Relaxed point defects in PbZr2GeO8 (I-42m)

Each is one defect in a periodic cell, named by the atoms that it adds and removes. Nearby atoms may have rearranged, and its site needn't be the most stable one. Unless it was free, the lattice is the bulk crystal's, which may come from another functional.

One O vacancy (Ge5O39Pb5Zr10, charge +2), loosely relaxed in r2SCAN:
59
Lattice="-7.5771 -2.5257 5.3648 -7.5771 -2.5257 -5.3648 2.5257 -7.5771 5.3648" pbc="T T T"
O -8.571 -3.532 -3.622
Zr -4.989 -2.596 -2.776
Zr -7.573 -5.063 -2.695
O -11.123 -4.055 -1.772
O -6.091 -3.956 -1.749
O -6.511 -6.478 -1.034
O -8.708 -3.656 -0.971
O -3.56 -3.597 -1.036
Pb -10.17 -5.158 -0.092
Pb -5.024 -5.022 -0.062
Pb -5.041 -10.085 0.001
Ge -7.55 -7.532 -0.017
Ge -2.527 -2.544 0.003
Ge -7.984 -2.896 0.445
O -6.411 -3.49 0.937
O -6.47 -8.583 0.971
O -13.635 -6.471 0.956
O -8.621 -6.462 0.956
O -3.582 -6.522 0.992
O -1.455 -3.615 0.963
O -3.589 -1.477 0.987
O -11.022 -6.062 1.704
O -6.082 -5.989 1.683
O -4.041 -4.055 1.714
O -8.962 -3.875 1.688
O -9.021 -9.067 1.786
O -1.011 -6.085 1.798
O -4.045 -9.106 1.898
Zr -5.109 -7.512 2.576
Zr -5.049 -2.519 2.629
Zr -7.529 -10.11 2.72
Zr -10.079 -7.587 2.697
Zr -7.545 -5.078 2.741
Zr -2.577 -5.101 2.676
O -11.609 -8.581 3.595
O -8.553 -6.593 3.598
O -1.523 -3.578 3.556
O -6.585 -3.501 3.581
O -6.446 -8.621 3.652
O -1.671 -8.613 3.673
O -3.564 -6.707 3.654
O -6.147 -6.081 4.335
O -3.989 -4.069 4.312
O -11.165 -11.161 4.404
O -8.995 -9.058 4.412
O -1.044 -6.126 4.406
O -9.091 -3.987 4.352
Ge -5.058 -5.078 5.347
Ge -10.077 -10.118 5.39
Pb -7.581 -7.572 5.364
Pb -2.451 -7.498 5.45
O -6.064 -8.915 6.337
O -3.966 -6.095 6.348
O -9.009 -11.201 6.371
O -3.516 -8.545 7.069
O -6.54 -6.525 7.071
Zr -5.061 -7.57 8.032
Zr -7.677 -10.09 8.172
O -6.076 -9.09 8.963

One Zr vacancy (Ge5O40Pb5Zr9, charge -4), loosely relaxed in r2SCAN:
59
Lattice="-7.5771 -2.5257 5.3648 -7.5771 -2.5257 -5.3648 2.5257 -7.5771 5.3648" pbc="T T T"
O -8.57 -3.522 -3.504
Zr -7.608 -5.126 -2.673
Zr -5.209 -2.503 -2.676
O -6.033 -4.139 -1.763
O -11.016 -3.992 -1.83
O -6.591 -6.581 -1.071
O -8.472 -3.816 -0.865
O -3.547 -3.663 -0.932
Ge -7.595 -7.617 -0.019
Pb -10.101 -5.061 -0.002
Ge -7.546 -2.547 0.01
Ge -2.527 -2.527 -0.002
Pb -5.044 -10.078 0.061
Pb -5.058 -5.083 0.061
O -6.703 -8.823 0.935
O -8.858 -6.686 0.861
O -3.388 -6.335 0.936
O -1.392 -3.546 0.93
O -3.661 -1.509 0.931
O -13.77 -6.595 1.057
O -6.435 -3.514 1.059
O -3.838 -9.053 1.473
O -6.24 -6.1 1.49
O -9.185 -9.123 1.757
O -11.162 -5.966 1.829
O -9.039 -4.141 1.825
O -4.05 -4.056 1.859
Zr -7.549 -9.948 2.668
Zr -10.173 -7.551 2.666
Zr -2.553 -5.213 2.672
Zr -7.419 -5.087 2.69
Zr -5.019 -2.458 2.694
O -1.533 -8.578 3.499
O -8.576 -6.584 3.503
O -1.611 -3.591 3.533
O -11.689 -8.573 3.635
O -6.596 -3.446 3.6
O -6.532 -8.781 3.878
O -3.579 -6.377 3.877
O -11.091 -11.106 4.29
O -9.119 -8.967 4.302
O -0.988 -6.2 4.3
O -3.811 -9.237 4.422
O -6.297 -5.923 4.424
O -9.087 -3.919 4.43
O -4.161 -3.765 4.501
Pb -7.55 -7.585 5.299
Pb -2.556 -7.57 5.296
Ge -10.087 -10.08 5.353
Ge -5.081 -5.04 5.373
O -8.807 -10.997 6.224
O -6.051 -9.12 6.433
O -4.051 -6.044 6.432
O -8.488 -8.558 7.124
O -3.519 -8.518 7.089
O -6.582 -6.64 7.091
Zr -7.508 -10.139 8.035
Zr -5.052 -7.578 8.045
O -5.99 -9.111 8.998

One Zr vacancy (Ge5O40Pb5Zr9, charge -3, atomic moments summing to 0.9 μB), loosely relaxed in r2SCAN:
59
Lattice="-7.5771 -2.5257 5.3648 -7.5771 -2.5257 -5.3648 2.5257 -7.5771 5.3648" pbc="T T T"
O -8.533 -3.522 -3.537
Zr -7.608 -5.132 -2.693
Zr -5.153 -2.486 -2.675
O -6.041 -4.111 -1.824
O -11.025 -3.993 -1.823
O -6.6 -6.569 -1.091
O -3.576 -3.62 -0.954
O -8.505 -3.806 -0.913
Pb -15.122 -5.057 0.021
Pb -10.1 -5.051 -0.003
Pb -5.089 -5.051 0.028
Ge -2.526 -2.53 -0.002
Ge -7.538 -7.555 0.074
O -13.742 -6.602 0.944
O -8.853 -6.65 0.909
O -6.652 -8.818 0.975
O -3.443 -6.357 0.987
O -1.434 -3.576 0.951
O -6.463 -3.52 0.959
O -3.619 -1.484 0.95
O -3.76 -9.02 1.403
O -6.319 -6.153 1.412
O -9.155 -9.113 1.818
O -11.158 -5.976 1.819
O -0.943 -6.039 1.819
O -9.045 -4.133 1.817
O -4.085 -4.061 1.831
Zr -7.53 -10 2.673
Zr -10.18 -7.552 2.692
Zr -2.568 -5.16 2.683
Zr -7.468 -5.101 2.675
Zr -5.021 -2.451 2.669
O -1.533 -8.54 3.53
O -8.571 -6.617 3.531
O -1.605 -3.583 3.543
O -6.588 -3.475 3.541
O -11.686 -8.581 3.653
O -6.492 -8.853 3.948
O -3.629 -6.292 3.956
O -11.086 -11.122 4.273
O -3.822 -9.183 4.379
O -9.126 -8.989 4.411
O -0.994 -6.167 4.403
O -6.284 -5.973 4.378
O -9.061 -3.962 4.407
O -4.123 -3.764 4.454
Ge -5.078 -10.069 5.291
Pb -7.582 -7.615 5.335
Pb -2.528 -7.545 5.334
Ge -5.007 -5.099 5.277
Ge -10.143 -10.147 5.442
O -8.812 -11.03 6.27
O -6.065 -9.125 6.45
O -4.036 -6.036 6.454
O -3.525 -8.521 7.076
O -6.573 -6.633 7.075
Zr -5.049 -7.58 8.045
Zr -7.498 -10.136 8.051
O -5.996 -9.104 9.01

One Pb vacancy (Ge5O40Pb4Zr10, charge -4), loosely relaxed in r2SCAN:
59
Lattice="-7.5771 -2.5257 5.3648 -7.5771 -2.5257 -5.3648 2.5257 -7.5771 5.3648" pbc="T T T"
O -8.689 -3.669 -3.62
Zr -5.118 -2.522 -2.76
Zr -7.538 -4.992 -2.741
O -11.065 -4.065 -1.802
O -6.104 -3.972 -1.678
O -8.623 -3.599 -0.998
O -3.567 -3.623 -0.956
O -6.501 -6.491 -0.919
Ge -7.54 -7.619 0.022
Pb -10.071 -5.066 -0.03
Pb -5.039 -5.021 0.022
Ge -7.577 -2.528 -0.004
Ge -2.487 -2.491 -0.031
O -8.672 -6.54 0.948
O -3.575 -6.47 0.933
O -1.477 -3.637 0.932
O -3.614 -1.454 0.911
O -6.503 -3.572 0.989
O -6.619 -8.578 1.164
O -13.585 -6.581 1.164
O -3.934 -8.959 1.742
O -9.019 -4.001 1.668
O -9.171 -9.169 1.804
O -1.012 -6.09 1.8
O -11.032 -5.986 1.804
O -6.038 -6.015 1.794
O -4.037 -4.014 1.798
Zr -7.51 -10.112 2.604
Zr -5.091 -7.641 2.624
Zr -10.102 -7.579 2.679
Zr -2.525 -5.053 2.68
Zr -5.113 -2.489 2.73
Zr -7.57 -4.987 2.753
O -1.563 -8.567 3.563
O -11.694 -8.509 3.553
O -8.512 -6.648 3.554
O -3.564 -6.567 3.558
O -6.432 -3.642 3.612
O -1.487 -3.539 3.558
O -6.527 -8.659 3.689
O -11.1 -11.062 4.192
O -9.105 -4.095 4.193
O -9.066 -9.008 4.41
O -4.009 -9.031 4.365
O -6.127 -6.141 4.446
O -1.113 -6.1 4.426
O -3.939 -4.007 4.425
Ge -10.142 -10.142 5.336
Pb -2.557 -7.568 5.335
Pb -7.591 -7.609 5.388
Ge -5.086 -5.015 5.387
O -9.012 -11.18 6.276
O -3.955 -6.095 6.312
O -6.124 -9.061 6.355
O -3.606 -8.63 7.034
O -6.587 -6.616 7.158
Zr -7.516 -10.145 8.098
Zr -5.057 -7.646 8.118
O -6.196 -8.989 8.979

One Ge vacancy (Ge4O40Pb5Zr10, charge -4), loosely relaxed in r2SCAN:
59
Lattice="-7.5771 -2.5257 5.3648 -7.5771 -2.5257 -5.3648 2.5257 -7.5771 5.3648" pbc="T T T"
O -8.562 -3.532 -3.646
Zr -7.627 -4.974 -2.584
Zr -5.064 -2.464 -2.644
O -11.295 -4.006 -1.832
O -6.046 -4.024 -1.752
O -8.865 -3.733 -1.152
O -3.554 -3.61 -0.984
O -6.503 -6.574 -0.926
Ge -7.592 -7.623 0.036
Pb -5.095 -5.052 0.028
Pb -10.102 -5.009 -0.03
Ge -2.479 -2.542 -0.038
O -3.527 -1.451 0.923
O -6.567 -8.746 0.985
O -8.661 -6.551 0.982
O -3.641 -6.522 0.964
O -13.634 -6.409 0.987
O -1.408 -3.583 0.965
O -6.37 -3.815 1.15
O -4.06 -9.094 1.715
O -1.138 -6.121 1.734
O -3.91 -3.981 1.733
O -9.126 -9.13 1.772
O -6.095 -6.245 1.83
O -11.074 -6.024 1.774
O -9.073 -4.055 1.75
Zr -7.513 -5.038 2.642
Zr -5.129 -2.578 2.581
Zr -7.562 -10.167 2.72
Zr -10.102 -7.578 2.68
Zr -2.525 -5.052 2.681
Zr -4.999 -7.658 2.779
O -1.331 -8.623 3.531
O -11.655 -8.551 3.589
O -6.579 -8.607 3.613
O -8.55 -6.604 3.589
O -3.595 -6.439 3.628
O -1.455 -3.666 3.628
O -6.569 -3.514 3.646
O -3.761 -8.897 4.211
O -11.271 -11.111 4.375
O -9.075 -9.019 4.38
O -1.056 -6.169 4.397
O -6.127 -6.053 4.439
O -8.934 -4.044 4.376
O -3.995 -3.936 4.398
Ge -10.147 -10.089 5.326
Pb -2.524 -7.622 5.334
Pb -7.531 -7.576 5.392
Ge -5.035 -5.008 5.402
Pb -7.576 -2.526 5.364
O -9.097 -11.179 6.287
O -3.966 -6.082 6.346
O -6.257 -8.816 6.514
O -3.553 -8.574 7.113
O -6.529 -6.383 7.194
Zr -7.497 -10.052 7.947
Zr -5.113 -7.591 8.004
O -6.056 -9.115 9.009

One Ge vacancy (Ge4O40Pb5Zr10, charge -3, atomic moments summing to 0.9 μB), loosely relaxed in r2SCAN:
59
Lattice="-7.5771 -2.5257 5.3648 -7.5771 -2.5257 -5.3648 2.5257 -7.5771 5.3648" pbc="T T T"
O -8.564 -3.53 -3.647
Zr -5.067 -2.486 -2.654
Zr -7.618 -4.982 -2.603
O -11.262 -4.014 -1.808
O -6.05 -4.03 -1.759
O -8.849 -3.732 -1.143
O -3.557 -3.61 -0.983
O -6.507 -6.564 -0.946
Ge -7.588 -7.613 0.027
Pb -10.099 -5.011 -0.014
Pb -5.09 -5.049 0.01
Ge -2.49 -2.538 -0.03
O -3.536 -1.456 0.944
O -6.559 -8.724 0.986
O -8.661 -6.547 0.979
O -3.633 -6.517 0.968
O -13.645 -6.434 0.988
O -1.417 -3.586 0.968
O -6.366 -3.799 1.14
O -4.056 -9.098 1.718
O -1.113 -6.106 1.737
O -3.933 -3.997 1.738
O -9.121 -9.126 1.776
O -6.092 -6.211 1.803
O -11.077 -6.026 1.772
O -9.079 -4.049 1.755
Zr -7.528 -5.028 2.645
Zr -5.122 -2.569 2.603
Zr -7.556 -10.153 2.716
Zr -10.101 -7.576 2.682
Zr -2.524 -5.055 2.683
Zr -5.015 -7.647 2.752
O -11.654 -8.556 3.587
O -6.575 -8.601 3.605
O -1.373 -8.615 3.557
O -8.549 -6.597 3.588
O -3.581 -6.472 3.625
O -1.47 -3.642 3.625
O -6.57 -3.517 3.646
O -3.781 -8.904 4.228
O -11.247 -11.118 4.375
O -9.072 -9.017 4.381
O -1.06 -6.16 4.394
O -6.122 -6.064 4.419
O -8.959 -4.034 4.373
O -3.99 -3.948 4.393
Ge -10.136 -10.09 5.336
Pb -7.536 -7.581 5.375
Pb -2.524 -7.616 5.359
Ge -5.039 -5.018 5.392
Pb -7.576 -2.525 5.362
O -9.088 -11.174 6.306
O -3.966 -6.085 6.345
O -6.255 -8.83 6.503
O -3.545 -8.576 7.123
O -6.536 -6.418 7.169
Zr -7.506 -10.061 7.966
Zr -5.097 -7.598 8.011
O -6.055 -9.112 9.007

One interstitial O atom (Ge5O41Pb5Zr10, charge -2), loosely relaxed in r2SCAN:
61
Lattice="-7.5771 -2.5257 5.3648 -7.5771 -2.5257 -5.3648 2.5257 -7.5771 5.3648" pbc="T T T"
O -8.531 -3.517 -3.71
Zr -7.762 -5.107 -2.665
Zr -5.11 -2.615 -2.726
O -6.14 -4.117 -1.813
O -8.658 -3.566 -1.014
O -3.596 -3.609 -1
O -6.259 -6.669 -0.931
Ge -7.615 -7.592 -0.137
Pb -5.022 -5.124 -0.045
Pb -10.104 -5.05 -0.033
Ge -7.586 -2.528 -0.002
Ge -2.53 -2.527 -0.049
O -13.649 -6.443 0.905
O -6.561 -3.665 0.905
O -6.536 -8.626 0.965
O -8.629 -6.556 0.979
O -3.584 -6.545 0.967
O -1.471 -3.583 0.967
O -3.59 -1.475 0.97
O -11.107 -6.071 1.721
O -4.102 -4.067 1.667
O -9.101 -4.029 1.715
O -9.101 -9.12 1.809
O -4.062 -9.111 1.775
O -6.05 -6.051 1.776
O -1.01 -6.035 1.81
Zr -7.554 -10.2 2.628
Zr -7.523 -4.966 2.635
Zr -2.551 -4.959 2.642
Zr -5.054 -7.579 2.65
Zr -10.005 -7.547 2.69
Zr -4.87 -2.465 2.707
O -2.526 -2.522 3.028
O -11.602 -8.539 3.487
O -1.565 -8.714 3.59
O -6.618 -8.608 3.557
O -3.499 -6.546 3.559
O -8.549 -6.439 3.591
O -6.494 -3.466 3.553
O -9.059 -11.028 3.833
O -1.042 -4.112 3.835
O -11.415 -11.028 4.427
O -4.011 -9.047 4.365
O -6.104 -6.108 4.366
O -9.048 -3.969 4.361
O -3.973 -4.006 4.355
O -9.213 -8.648 4.513
O -0.918 -6.489 4.504
Ge -10.071 -10.088 5.227
Pb 2.484 -7.508 5.313
Pb -2.55 -7.613 5.36
Pb -7.562 -7.547 5.358
Ge -5.048 -5.051 5.357
O -9.057 -11.126 6.343
O -6.105 -8.989 6.296
O -4.007 -6.167 6.295
O -3.519 -8.639 7.113
O -6.591 -6.517 7.111
Zr -5.058 -7.58 8.038
Zr -7.683 -10.139 8.055
O -6.09 -9.146 8.851

One interstitial O atom (Ge5O41Pb5Zr10, charge -1, atomic moments summing to 0.9 μB), loosely relaxed in r2SCAN:
61
Lattice="-7.5771 -2.5257 5.3648 -7.5771 -2.5257 -5.3648 2.5257 -7.5771 5.3648" pbc="T T T"
O -8.542 -3.481 -3.686
Zr -7.68 -5.055 -2.711
Zr -5.098 -2.584 -2.707
O -6.112 -4.095 -1.786
O -6.32 -6.641 -0.953
O -8.65 -3.574 -0.986
O -3.596 -3.605 -0.997
Ge -7.606 -7.585 -0.106
Pb -10.102 -5.058 0.01
Pb -5.032 -5.113 -0.038
Ge -2.53 -2.527 -0.043
O -13.682 -6.477 0.946
O -6.529 -3.63 0.948
O -6.543 -8.626 0.962
O -8.643 -6.537 0.952
O -3.569 -6.534 0.967
O -1.475 -3.569 0.983
O -3.589 -1.486 0.978
O -11.114 -6.066 1.737
O -4.09 -4.101 1.68
O -9.092 -4.038 1.736
O -9.098 -9.1 1.764
O -4.046 -9.097 1.759
O -6.06 -6.059 1.764
O -1.011 -6.054 1.766
Zr -7.558 -10.126 2.631
Zr -5.055 -7.58 2.649
Zr -2.548 -5.031 2.642
Zr -10.044 -7.563 2.683
Zr -7.536 -4.999 2.663
Zr -4.956 -2.524 2.651
O -2.542 -2.511 3.124
O -11.612 -8.542 3.52
O -1.547 -8.67 3.586
O -6.595 -8.59 3.57
O -3.518 -6.568 3.572
O -8.566 -6.486 3.592
O -6.523 -3.484 3.58
O -9.016 -11.151 3.711
O -1.098 -3.995 3.721
O -11.364 -11.041 4.412
O -4 -9.053 4.367
O -9.132 -8.794 4.44
O -0.986 -6.359 4.437
O -6.114 -6.103 4.369
O -9.045 -3.972 4.366
O -3.985 -4.006 4.378
Ge -10.082 -10.095 5.265
Pb 2.497 -7.519 5.326
Ge -5.052 -10.101 5.377
Pb -2.543 -7.608 5.36
Pb -7.569 -7.548 5.359
Ge -5.057 -5.056 5.374
O -9.038 -11.147 6.31
O -6.115 -9.004 6.315
O -3.998 -6.155 6.313
O -3.54 -8.631 7.097
O -6.572 -6.527 7.098
Zr -7.641 -10.121 8.048
Zr -5.054 -7.577 8.038
O -6.075 -9.138 8.885

One interstitial O atom (Ge5O41Pb5Zr10, charge -3, atomic moments summing to 0.9 μB), loosely relaxed in r2SCAN:
61
Lattice="-7.5771 -2.5257 5.3648 -7.5771 -2.5257 -5.3648 2.5257 -7.5771 5.3648" pbc="T T T"
O -8.535 -3.527 -3.743
Zr -7.784 -5.104 -2.664
Zr -5.102 -2.611 -2.729
O -6.136 -4.12 -1.827
O -8.619 -3.515 -1.087
O -3.592 -3.617 -0.992
O -6.267 -6.666 -0.926
Ge -7.614 -7.592 -0.118
Pb -5.022 -5.122 -0.057
Pb -10.108 -5.051 -0.026
Ge -2.53 -2.527 -0.048
O -13.652 -6.445 0.883
O -6.562 -3.665 0.881
O -6.518 -8.627 0.964
O -3.599 -6.54 0.964
O -1.459 -3.59 0.955
O -3.601 -1.466 0.958
O -8.577 -6.606 1.054
O -4.101 -4.054 1.628
O -9.106 -9.14 1.826
O -4.076 -9.123 1.782
O -11.154 -6.134 1.761
O -6.034 -6.035 1.782
O -1.004 -6.013 1.827
O -9.055 -3.967 1.758
Zr -7.545 -10.221 2.628
Zr -5.054 -7.577 2.646
Zr -7.533 -4.971 2.637
Zr -2.563 -4.931 2.637
Zr -9.993 -7.545 2.7
Zr -4.85 -2.471 2.71
O -2.527 -2.528 2.934
O -11.594 -8.553 3.489
O -6.634 -8.593 3.541
O -3.478 -6.561 3.543
O -6.5 -3.461 3.538
O -1.547 -8.737 3.624
O -8.569 -6.416 3.625
O -9.05 -11.037 3.847
O -1.05 -4.11 3.849
O -4.014 -4.06 4.282
O -11.409 -11.029 4.434
O -4.009 -9.03 4.363
O -6.105 -6.126 4.364
O -9.052 -3.959 4.371
O -9.216 -8.652 4.525
O -0.907 -6.493 4.522
Ge -10.072 -10.088 5.243
Ge -5.06 -10.1 5.346
Ge -5.05 -5.058 5.343
Pb -2.549 -7.61 5.366
Pb -7.563 -7.547 5.362
O -6.093 -8.974 6.283
O -4.02 -6.186 6.282
O -9.107 -11.073 6.417
O -3.52 -8.651 7.124
O -6.588 -6.509 7.124
Zr -5.055 -7.579 8.038
Zr -7.696 -10.139 8.065
O -6.095 -9.129 8.854
Pb -5.088 -10.036 10.669

One interstitial Zr atom (Ge5O40Pb5Zr11, charge +4), loosely relaxed in r2SCAN:
61
Lattice="-7.5771 -2.5257 5.3648 -7.5771 -2.5257 -5.3648 2.5257 -7.5771 5.3648" pbc="T T T"
O -8.644 -3.468 -3.621
Zr -7.63 -4.999 -2.766
Zr -5.04 -2.484 -2.635
O -6.097 -4.04 -1.791
O -9.095 -5.95 -1.695
O -11.212 -4.002 -1.635
O -6.547 -6.542 -1.017
O -8.671 -3.528 -0.986
O -3.622 -3.476 -0.895
Ge -2.606 -2.194 -0.085
Pb -5.058 -10.078 -0.01
Ge -7.574 -7.607 0.022
Pb -10.063 -4.951 0.035
Pb -5.439 -5.05 0.004
Zr -2.526 -5.015 0.04
O -1.493 -3.379 0.84
O -3.593 -6.642 0.867
O -6.451 -8.606 0.976
O -13.766 -6.494 0.979
O -8.641 -6.511 0.99
O -6.542 -3.541 1.03
O -3.648 -1.431 1.109
O -9.049 -9.089 1.666
O -3.977 -9.086 1.728
O -11.172 -6.016 1.661
O -1.151 -5.826 1.674
O -3.914 -4.214 1.672
O -6.117 -6.043 1.786
O -9.108 -4.018 1.805
Zr -10.112 -7.555 2.363
Zr -5.028 -7.586 2.603
Zr -7.61 -10.108 2.733
Zr -5.034 -2.585 2.658
Zr -7.653 -5.063 2.776
Zr -2.539 -5.032 3.053
O -6.549 -8.551 3.583
O -6.544 -3.565 3.584
O -11.484 -8.422 3.714
O -8.741 -6.694 3.713
O -3.54 -6.655 3.67
O -1.387 -8.625 3.762
O -11.224 -11.24 4.33
O -8.978 -3.864 4.317
O -3.969 -9.069 4.378
O -1.085 -6.081 4.371
O -6.099 -6.045 4.35
O -3.982 -3.993 4.372
O -9.041 -9.124 4.49
Ge -10.08 -10.363 5.344
Ge -5.059 -10.085 5.357
Pb -2.583 -7.633 5.403
Pb -7.208 -7.539 5.372
Ge -5.075 -4.979 5.393
O -6.108 -9.055 6.392
O -4.005 -6.078 6.357
O -8.995 -11.143 6.486
O -6.524 -6.536 7.144
O -3.538 -8.569 7.172
Zr -7.6 -9.998 8.023
Zr -4.987 -7.514 8.142
O -6.093 -9.016 8.946

One interstitial Zr atom (Ge5O40Pb5Zr11, charge +3, atomic moments summing to 0.9 μB), loosely relaxed in r2SCAN:
61
Lattice="-7.5771 -2.5257 5.3648 -7.5771 -2.5257 -5.3648 2.5257 -7.5771 5.3648" pbc="T T T"
O -8.641 -3.467 -3.621
Zr -7.62 -4.991 -2.743
Zr -5.04 -2.474 -2.638
O -6.079 -4.028 -1.787
O -9.074 -5.971 -1.68
O -11.174 -4.048 -1.679
O -6.528 -6.53 -0.999
O -8.66 -3.532 -0.977
O -3.623 -3.478 -0.856
Ge -7.566 -7.595 0.021
Pb -10.065 -4.952 0.032
Pb -5.361 -5.047 -0.002
Ge -2.596 -2.207 -0.046
O -3.604 -6.619 0.848
O -1.51 -3.356 0.893
O -6.444 -8.602 0.964
O -13.781 -6.496 0.97
O -8.645 -6.503 0.981
O -6.511 -3.544 1.019
O -3.664 -1.414 1.097
O -9.038 -9.069 1.658
O -3.97 -9.071 1.719
O -11.193 -6.018 1.655
O -1.222 -5.91 1.747
O -3.906 -4.207 1.681
O -6.117 -6.045 1.765
O -9.11 -4.014 1.799
Zr -10.134 -7.554 2.358
Zr -5.036 -7.582 2.6
Zr -7.618 -10.104 2.726
Zr -5.04 -2.6 2.66
Zr -7.662 -5.079 2.757
Zr -2.551 -5.034 3.069
O -6.515 -8.592 3.54
O -6.571 -3.561 3.569
O -1.422 -8.6 3.727
O -11.483 -8.423 3.712
O -3.555 -6.651 3.682
O -8.818 -6.63 3.65
O -11.222 -11.262 4.33
O -6.08 -6.021 4.306
O -9.005 -3.868 4.324
O -9.076 -9.183 4.448
O -3.964 -9.071 4.385
O -1.084 -6.082 4.395
O -4.003 -3.974 4.381
Pb 2.507 -7.559 5.35
Ge -10.116 -10.366 5.358
Ge -5.047 -10.091 5.367
Pb -2.585 -7.626 5.405
Zr -10.005 -7.548 5.392
Pb -7.18 -7.543 5.373
Ge -5.09 -4.98 5.382
O -4.017 -6.078 6.344
O -6.059 -9.076 6.434
O -8.996 -11.152 6.46
O -3.526 -8.558 7.186
O -6.491 -6.499 7.194
Zr -7.608 -9.988 8.029
Zr -4.994 -7.514 8.148
O -6.111 -9.001 8.968

One interstitial Pb atom (Ge5O40Pb6Zr10, charge +4), loosely relaxed in r2SCAN:
61
Lattice="-7.5771 -2.5257 5.3648 -7.5771 -2.5257 -5.3648 2.5257 -7.5771 5.3648" pbc="T T T"
O -8.622 -3.496 -3.619
Zr -7.624 -5.03 -2.76
Zr -5.051 -2.512 -2.642
O -6.108 -4.056 -1.786
O -9.107 -5.936 -1.683
O -11.256 -3.95 -1.573
O -6.597 -6.578 -1.03
O -8.679 -3.536 -0.976
O -3.584 -3.526 -0.893
Ge -2.609 -2.193 -0.116
Pb -5.437 -5.107 -0.035
Ge -7.575 -2.529 -0.002
Ge -7.579 -7.632 0.06
Pb -10.054 -4.978 0.071
Pb -2.522 -5.051 0.191
O -3.599 -6.77 0.831
O -1.454 -3.328 0.831
O -6.459 -8.653 0.989
O -13.739 -6.505 0.991
O -8.656 -6.536 1.008
O -6.525 -3.58 1.019
O -3.622 -1.456 1.125
O -9.051 -9.107 1.72
O -3.992 -9.128 1.74
O -6.106 -6.089 1.749
O -11.145 -6.05 1.724
O -1.096 -5.851 1.783
O -3.948 -4.251 1.785
O -9.083 -4.023 1.797
Zr -10.1 -7.581 2.477
Zr -5.002 -7.604 2.604
Zr -7.575 -10.125 2.724
Zr -5.035 -2.595 2.677
Zr -7.612 -5.073 2.751
Zr -2.524 -5.052 3.138
O -6.52 -8.577 3.577
O -6.521 -3.592 3.591
O -11.589 -8.486 3.671
O -8.615 -6.673 3.676
O -3.513 -6.698 3.677
O -1.364 -8.689 3.796
O -11.236 -11.294 4.305
O -6.027 -6.055 4.336
O -8.966 -3.863 4.305
O -3.95 -9.096 4.387
O -1.097 -6.118 4.429
O -3.95 -3.991 4.431
O -9.049 -9.112 4.471
Ge -10.026 -10.438 5.258
Pb -7.185 -7.528 5.33
Pb -2.572 -7.653 5.434
Ge -5.045 -5.002 5.426
Pb -7.575 -2.527 5.358
O -6.1 -9.056 6.384
O -3.967 -6.099 6.37
O -9.002 -11.174 6.491
O -6.516 -6.541 7.11
O -3.539 -8.609 7.161
Zr -7.589 -10.037 8.041
Zr -5.011 -7.561 8.115
O -6.103 -9.041 8.954

One interstitial Pb atom (Ge5O40Pb6Zr10, charge +2), loosely relaxed in r2SCAN:
61
Lattice="-7.5771 -2.5257 5.3648 -7.5771 -2.5257 -5.3648 2.5257 -7.5771 5.3648" pbc="T T T"
O -8.75 -3.683 -3.753
Zr -7.553 -5.07 -2.767
Zr -5.013 -2.51 -2.654
O -6.204 -3.944 -1.842
O -9.112 -5.93 -1.739
O -11.259 -3.901 -1.607
O -6.645 -6.606 -1.117
O -8.701 -3.525 -0.996
O -3.471 -3.23 -0.95
Ge -7.553 -7.658 0.012
Pb -5.573 -5.062 0.023
Pb -15.095 -5.037 -0.032
Pb -10.059 -5.019 0.026
Pb -2.895 -5.031 -0.015
Ge -2.383 -2.196 0.133
O -1.435 -3.582 0.848
O -8.651 -6.55 0.922
O -6.446 -8.69 0.957
O -3.449 -6.824 0.965
O -13.754 -6.542 0.953
O -6.667 -3.503 1.109
O -3.649 -1.442 1.1
O -4.034 -9.166 1.749
O -8.988 -9.123 1.67
O -11.178 -6.093 1.694
O -6.231 -6.193 1.837
O -1.011 -5.929 1.784
O -9.127 -4.079 1.805
O -3.866 -4.087 1.886
Zr -10.03 -7.582 2.362
Zr -5.022 -7.608 2.643
Zr -7.557 -10.138 2.694
Zr -5.032 -2.573 2.672
Zr -7.628 -5.065 2.777
Zr -2.463 -5.066 2.993
O -11.423 -8.552 3.492
O -6.542 -8.611 3.578
O -1.533 -8.505 3.62
O -8.645 -6.663 3.618
O -6.476 -3.618 3.639
O -3.593 -6.579 3.667
O -11.199 -11.238 4.312
O -8.972 -3.846 4.334
O -3.999 -9.042 4.38
O -6.104 -6.109 4.377
O -1.082 -6.133 4.403
O -3.936 -3.97 4.436
O -9.021 -9.036 4.512
Ge -9.956 -10.406 5.259
Ge -5.09 -10.07 5.346
Pb -7.353 -7.57 5.353
Pb -2.567 -7.642 5.367
Ge -5.049 -5.029 5.365
O -3.94 -6.115 6.292
O -8.959 -11.245 6.431
O -6.136 -9.038 6.368
O -3.522 -8.592 7.123
O -6.464 -6.528 7.071
Zr -7.571 -10.043 8.034
Zr -4.983 -7.55 8.065
O -6.039 -9.057 8.941
